KBaSrO6At (F-43m)

KBaSrO6At was modelled from NaBa2O6At (Fm-3m; itself a constructed crystal) by replacing 50% of the Ba by Sr in an ordered pattern, then replacing Na by K.

Method
VASP relaxed the cell in PBEsol, with PBE PAW potentials (O, K_sv, Sr_sv, Ba_sv_GW, At), a 520 eV cutoff, Gaussian smearing of 0.02 eV. A copy was also relaxed with the hybrid HSE06 (VASP) and the machine-learned potential PET-MAD-S 1.6.

Computing times, on virtual CPUs of a shared Intel Xeon server
Method | k-points | One run
PBEsol (VASP) | 5×5×5 | 75 s on 1 CPU
r2SCAN (VASP) | 5×5×5 | 2.2 min on 1 CPU
DD-PBE0 (VASP) | 3×3×3 | 3.2 min on 6 CPUs
HSE06 (VASP) | 3×3×3 | 3.6 min on 16 CPUs
PET-MAD-S 1.6 | n/a | under 1 s on 1 CPU
One run is the wall time to compute the 10-atom cell from scratch, at fixed geometry with those k-points, plus any analysis of its bands, orbitals and charges, which differs between methods. One run of DD-PBE0 (VASP) leaves out the run for its permittivity. Semilocal runs correct the energies, forces and stresses of HSE06 (VASP) for a coarse k-mesh, and a single run's time leaves them out.

Spin-orbit coupling splits the 6p bands of At by 2 eV or more, so the gaps, masses and densities of states of a method without it are rough. The HSE06 k-mesh is coarse, which can put its gap about 0.05 eV off.

Structure
The crystal is cubic (F-43m). Its primitive cell in POSCAR format:
KBaSrO6At
1.0
4.3519 3.0772 3.0772
4.3519 3.0772 -3.0772
0 6.1545 0
O K Sr Ba At
6 1 1 1 1
Direct
0.7271 0.2729 0.2729
0.2729 0.7271 0.7271
0.2729 0.7271 0.2729
0.7271 0.2729 0.7271
0.2729 0.2729 0.7271
0.7271 0.7271 0.2729
0 0 0
0.25 0.25 0.25
0.75 0.75 0.75
0.5 0.5 0.5

Stability
At 0 K, PBEsol finds it unstable, with imaginary vibration at the zone centre (down to 177i cm⁻¹).

Properties
Property | Method and value
Band gap (eV) | PBEsol gives 1.70, HSE06 gives 3.51
Formation energy (eV/atom) | PBEsol gives −1.673, HSE06 gives −1.590
Volume per atom (Å³) | PBEsol gives 16.48, HSE06 gives 16.68, PET-MAD-S 1.6 gives 16.74
Harmonic-mean electron mass (m_e) | PBEsol gives 0.497, HSE06 gives 0.506

In PBEsol the gap is direct; the valence edge is mainly O p; the conduction edge is mainly O p and At s.